Relaxed crystal structures

CsMnCr(CN)6 (F-43m), relaxed in r2SCAN:
{"group": "F-43m", "cell": {"a": 10.796}, "sites": [["Cs", "4a", 0, 0, 0], ["Mn", "4c", 0.25, 0.25, 0.25], ["Cr", "4d", 0.75, 0.75, 0.75], ["C", "24g", 0.5609, 0.25, 0.25], ["N", "24g", 0.0466, 0.25, 0.25]]}

CsMn(CN)3 (Fm-3m), relaxed in r2SCAN:
{"group": "Fm-3m", "cell": {"a": 10.582}, "sites": [["Cs", "8c", 0.25, 0.25, 0.25], ["Mn", "4a", 0, 0, 0], ["Mn", "4b", 0.5, 0.5, 0.5], ["C", "24e", 0.1824, 0, 0], ["N", "24e", 0.2929, 0, 0]]}

Mn(CN)2 (P-43m), relaxed in r2SCAN:
{"group": "P-43m", "cell": {"a": 6.077}, "sites": [["Mn", "1a", 0, 0, 0], ["Mn", "1b", 0.5, 0.5, 0.5], ["C", "4e", 0.1977, 0.1977, 0.1977], ["N", "4e", 0.3079, 0.3079, 0.3079]]}

MnPt(CN)2 (C2/m), relaxed in r2SCAN:
{"group": "C2/m", "cell": {"a": 5.237, "b": 3.232, "c": 8.837, "beta": 100.73}, "sites": [["Mn", "2a", 0, 0, 0], ["Pt", "2d", 0, 0.5, 0.5], ["C", "4i", 0.4289, 0, 0.2812], ["N", "4i", 0.3841, 0, 0.1425]]}

NiMn(CN)2 (R-3m), relaxed in r2SCAN:
{"group": "R-3m", "cell": {"a": 3.144, "c": 25.137}, "sites": [["Mn", "3a", 0, 0, 0], ["Ni", "3b", 0, 0, 0.5], ["C", "6c", 0, 0, 0.4298], ["N", "6c", 0, 0, 0.3819]]}

MnPt(CN)2 (I-4m2), relaxed in r2SCAN:
{"group": "I-4m2", "cell": {"a": 3.014, "c": 17.794}, "sites": [["Pt", "2a", 0, 0, 0], ["Mn", "2c", 0, 0.5, 0.25], ["C", "4e", 0, 0, 0.1067], ["N", "4e", 0, 0, 0.1741]]}

SrMnPt2(CN)4 (C2/m), relaxed in r2SCAN:
{"group": "C2/m", "cell": {"a": 16.832, "b": 3.547, "c": 6.63, "beta": 90.32}, "sites": [["Mn", "2a", 0, 0, 0], ["Sr", "2d", 0, 0.5, 0.5], ["N", "4i", 0.0722, 0, 0.7116], ["C", "4i", 0.1418, 0, 0.7521], ["Pt", "4i", 0.2511, 0, 0.8276], ["C", "4i", 0.3635, 0, 0.844], ["N", "4i", 0.4346, 0, 0.8594]]}

MnPt(CN)2 (Cmcm), relaxed in r2SCAN:
{"group": "Cmcm", "cell": {"a": 3.234, "b": 5.232, "c": 17.368}, "sites": [["Mn", "4a", 0, 0, 0], ["Pt", "4c", 0, 0.3398, 0.25], ["C", "8f", 0, 0.34, 0.1406], ["N", "8f", 0, 0.3393, 0.0713]]}

Mn2Pt3(CN)6 (P-31m), relaxed in r2SCAN:
{"group": "P-31m", "cell": {"a": 5.698, "c": 8.617}, "sites": [["Mn", "2c", "1/3", "2/3", 0], ["Pt", "3g", 0.5, 0, 0.5], ["C", "6k", 0.4087, 0, 0.2835], ["N", "6k", 0.3742, 0, 0.1489]]}

MnPt(CN)3 (C2/m), relaxed in PBEsol:
{"group": "C2/m", "cell": {"a": 17.064, "b": 9.013, "c": 3.055, "beta": 94.41}, "sites": [["Mn", "4i", 0.1207, 0, 0.1544], ["Pt", "4i", 0.4214, 0, 0.3802], ["C", "4i", 0.3057, 0, 0.2684], ["C", "8j", 0.0813, 0.2858, 0.6269], ["N", "4i", 0.237, 0, 0.2178], ["N", "8j", 0.0919, 0.1558, 0.6437]]}

MnPt(CN)3 (C2/m), relaxed in r2SCAN:
{"group": "C2/m", "cell": {"a": 16.936, "b": 9.035, "c": 3.192, "beta": 91.1}, "sites": [["Pt", "4i", 0.0777, 0, 0.1314], ["C", "4i", 0.1936, 0, 0.2483], ["N", "4i", 0.2618, 0, 0.2957], ["C", "8j", 0.0803, 0.2145, 0.1431], ["N", "8j", 0.0905, 0.3432, 0.1667], ["Mn", "4i", 0.6189, 0, 0.6662]]}

MnPt2(CN)4 (P-1), relaxed in PBEsol:
{"group": "P-1", "cell": {"a": 5.105, "b": 3.01, "c": 8.826, "alpha": 80.83, "beta": 95.08, "gamma": 90.95}, "sites": [["Mn", "1a", 0, 0, 0], ["N", "2i", 0.748, 0.9071, 0.1488], ["C", "2i", 0.7298, 0.8439, 0.2823], ["Pt", "2i", 0.7409, 0.7477, 0.5046], ["C", "2i", 0.7718, 0.6674, 0.7254], ["N", "2i", 0.8113, 0.624, 0.8616]]}

Mn2Pt3(CN)6 (R-3), relaxed in PBEsol:
{"group": "R-3", "cell": {"a": 5.559, "c": 24.908}, "sites": [["Mn", "6c", 0, 0, 0.3365], ["Pt", "9d", 0.5, 0, 0.5], ["C", "18f", 0.3379, 0.0503, 0.0939], ["N", "18f", 0.3601, -0.0047, 0.0488]]}

NiMn(CN)3 (C2/m), relaxed in r2SCAN:
{"group": "C2/m", "cell": {"a": 16.026, "b": 8.724, "c": 3.19, "beta": 84.86}, "sites": [["Ni", "4i", 0.0716, 0, 0.1684], ["C", "4i", 0.1795, 0, 0.3165], ["N", "4i", 0.2505, 0, 0.3688], ["C", "8j", 0.0768, 0.2062, 0.154], ["N", "8j", 0.0926, 0.3381, 0.1589], ["Mn", "4i", 0.623, 0, 0.6415]]}
